Relaxed structures from a DFT study of the step NMe2* + H* → HNMe2 (earlier: HNMe2 dissociates at a bond to H) on bare Ru(0001)

They can include metastable forms, forms that only their symmetry keeps from distorting, and reference structures, such as a clean host or a free molecule. Many lattices were held, and may come from another functional. Learned potentials proposed many of the starting structures, and made any amorphous part.

A slab (2 C, 7 H, 1 N and 64 Ru atoms), relaxed in r2SCAN+rVV10 with the first 32 atoms held:
74
Lattice="10.788 0 0 -5.394 9.3427 0 0 0 20" pbc="T T F"
Ru 0 1.557 4.75
Ru 2.697 1.557 4.75
Ru 5.394 1.557 4.75
Ru 8.091 1.557 4.75
Ru -1.348 3.893 4.75
Ru 1.349 3.893 4.75
Ru 4.046 3.893 4.75
Ru 6.743 3.893 4.75
Ru -2.697 6.229 4.75
Ru 0 6.229 4.75
Ru 2.697 6.229 4.75
Ru 5.394 6.229 4.75
Ru -4.045 8.564 4.75
Ru -1.348 8.564 4.75
Ru 1.349 8.564 4.75
Ru 4.046 8.564 4.75
Ru 1.349 0.779 6.876
Ru 4.045 0.779 6.876
Ru 6.743 0.779 6.876
Ru 9.44 0.779 6.876
Ru 0 3.114 6.876
Ru 2.697 3.114 6.876
Ru 5.394 3.114 6.876
Ru 8.091 3.114 6.876
Ru -1.348 5.45 6.876
Ru 1.349 5.45 6.876
Ru 4.046 5.45 6.876
Ru 6.743 5.45 6.876
Ru -2.697 7.786 6.876
Ru 0 7.786 6.876
Ru 2.697 7.786 6.876
Ru 5.394 7.786 6.876
Ru 0.008 1.549 9.006
Ru 2.69 1.56 9.003
Ru 5.414 1.555 8.995
Ru 8.095 1.562 8.998
Ru -1.344 3.886 8.998
Ru 1.36 3.891 9.001
Ru 4.053 3.888 8.999
Ru 6.752 3.886 8.999
Ru -2.686 6.225 9.004
Ru -0.004 6.224 9
Ru 2.702 6.222 9.002
Ru 5.401 6.224 8.995
Ru -1.34 8.546 9.002
Ru -4.04 8.562 8.993
Ru 1.347 8.566 8.976
Ru 4.056 8.564 9.007
Ru 1.332 0.776 11.049
Ru 4.015 0.808 11.028
Ru 9.458 0.792 11.041
Ru 0.008 3.113 11.047
Ru 2.689 3.134 11.046
Ru 5.402 3.135 11.041
Ru 1.359 5.424 11.041
Ru 4.058 5.432 11.045
Ru 2.728 7.761 11.037
Ru 5.419 7.779 11.045
Ru 6.722 0.742 11.108
Ru 8.091 3.118 11.051
Ru -1.352 5.424 11.07
Ru 6.728 5.448 11.053
Ru -2.732 7.772 11.066
Ru 0.04 7.835 11.157
H -1.325 7.011 12.125
N 0.708 8.996 12.82
H 4.232 0.684 13.132
H 2.578 7.949 13.118
C 5.077 0.228 13.691
C 1.733 8.403 13.68
H 5.5 1.029 14.311
H 1.306 7.601 14.297
H -0.76 8.796 14.332
H 2.185 9.168 14.326

A slab (2 C, 7 H, 1 N and 64 Ru atoms), relaxed in rev-vdW-DF2 with the first 32 atoms held:
74
Lattice="10.788 0 0 -5.394 9.3427 0 0 0 20" pbc="T T F"
Ru 0 1.557 4.75
Ru 2.697 1.557 4.75
Ru 5.394 1.557 4.75
Ru 8.091 1.557 4.75
Ru -1.348 3.893 4.75
Ru 1.349 3.893 4.75
Ru 4.046 3.893 4.75
Ru 6.743 3.893 4.75
Ru -2.697 6.229 4.75
Ru 0 6.229 4.75
Ru 2.697 6.229 4.75
Ru 5.394 6.229 4.75
Ru -4.045 8.564 4.75
Ru -1.348 8.564 4.75
Ru 1.349 8.564 4.75
Ru 4.046 8.564 4.75
Ru 1.349 0.779 6.876
Ru 4.045 0.779 6.876
Ru 6.743 0.779 6.876
Ru 9.44 0.779 6.876
Ru 0 3.114 6.876
Ru 2.697 3.114 6.876
Ru 5.394 3.114 6.876
Ru 8.091 3.114 6.876
Ru -1.348 5.45 6.876
Ru 1.349 5.45 6.876
Ru 4.046 5.45 6.876
Ru 6.743 5.45 6.876
Ru -2.697 7.786 6.876
Ru 0 7.786 6.876
Ru 2.697 7.786 6.876
Ru 5.394 7.786 6.876
Ru 0.006 1.55 9.011
Ru 2.69 1.56 9.009
Ru 5.412 1.556 9.001
Ru 8.093 1.562 9.004
Ru -1.345 3.887 9.005
Ru 1.358 3.893 9.006
Ru 4.052 3.888 9.004
Ru 6.75 3.888 9.003
Ru -2.688 6.227 9.009
Ru -0.004 6.226 9.007
Ru 2.699 6.224 9.007
Ru 5.399 6.225 9
Ru -1.341 8.549 9.008
Ru -4.041 8.563 8.998
Ru 1.346 8.566 8.985
Ru 4.053 8.565 9.012
Ru 4.011 0.809 11.042
Ru 6.723 0.743 11.126
Ru 1.333 0.777 11.065
Ru 9.455 0.792 11.058
Ru 0.006 3.115 11.063
Ru 2.689 3.132 11.062
Ru 5.402 3.134 11.058
Ru 8.089 3.118 11.067
Ru -1.352 5.426 11.084
Ru 1.358 5.427 11.058
Ru 4.057 5.434 11.06
Ru 6.728 5.448 11.068
Ru -2.731 7.775 11.081
Ru 2.73 7.759 11.052
Ru 5.416 7.779 11.06
Ru 0.041 7.834 11.171
H -1.33 7.009 12.159
N 0.71 8.995 12.843
H 4.225 0.688 13.148
H 2.588 7.941 13.136
C 5.075 0.23 13.716
C 1.739 8.402 13.705
H 5.501 1.038 14.34
H 1.309 7.594 14.329
H -0.767 8.792 14.362
H 2.198 9.174 14.354

A slab (2 C, 7 H, 1 N and 64 Ru atoms), relaxed in PBEsol with the first 32 atoms held:
74
Lattice="10.788 0 0 -5.394 9.3427 0 0 0 20" pbc="T T F"
Ru 0 1.557 4.75
Ru 2.697 1.557 4.75
Ru 5.394 1.557 4.75
Ru 8.091 1.557 4.75
Ru -1.348 3.893 4.75
Ru 1.349 3.893 4.75
Ru 4.046 3.893 4.75
Ru 6.743 3.893 4.75
Ru -2.697 6.229 4.75
Ru 0 6.229 4.75
Ru 2.697 6.229 4.75
Ru 5.394 6.229 4.75
Ru -4.045 8.564 4.75
Ru -1.348 8.564 4.75
Ru 1.349 8.564 4.75
Ru 4.046 8.564 4.75
Ru 1.349 0.779 6.876
Ru 4.045 0.779 6.876
Ru 6.743 0.779 6.876
Ru 9.44 0.779 6.876
Ru 0 3.114 6.876
Ru 2.697 3.114 6.876
Ru 5.394 3.114 6.876
Ru 8.091 3.114 6.876
Ru -1.348 5.45 6.876
Ru 1.349 5.45 6.876
Ru 4.046 5.45 6.876
Ru 6.743 5.45 6.876
Ru -2.697 7.786 6.876
Ru 0 7.786 6.876
Ru 2.697 7.786 6.876
Ru 5.394 7.786 6.876
Ru 0.008 1.548 8.987
Ru 2.692 1.559 8.985
Ru 5.413 1.557 8.977
Ru 8.095 1.561 8.98
Ru -1.344 3.886 8.979
Ru 1.359 3.892 8.982
Ru 4.053 3.887 8.98
Ru 6.752 3.887 8.98
Ru -2.687 6.225 8.985
Ru -0.002 6.224 8.982
Ru 2.701 6.223 8.985
Ru 5.4 6.225 8.976
Ru -1.341 8.548 8.984
Ru -4.04 8.562 8.973
Ru 1.348 8.565 8.956
Ru 4.055 8.564 8.989
Ru 1.333 0.777 11.013
Ru 4.015 0.809 11.002
Ru 9.459 0.793 11.007
Ru 0.007 3.113 11.011
Ru 2.69 3.131 11.01
Ru 5.401 3.139 11.006
Ru 8.092 3.12 11.015
Ru -1.353 5.425 11.033
Ru 1.358 5.422 11.007
Ru 4.058 5.433 11.009
Ru 6.729 5.447 11.017
Ru -2.733 7.771 11.03
Ru 2.726 7.762 11.011
Ru 5.417 7.778 11.01
Ru 6.719 0.738 11.063
Ru 0.04 7.838 11.106
H -1.329 7.011 12.076
N 0.706 8.992 12.754
H 4.219 0.691 13.05
H 2.595 7.937 13.032
C 5.077 0.225 13.617
C 1.733 8.399 13.601
H 5.497 1.037 14.243
H 1.312 7.583 14.222
H -0.775 8.79 14.262
H 2.2 9.165 14.252
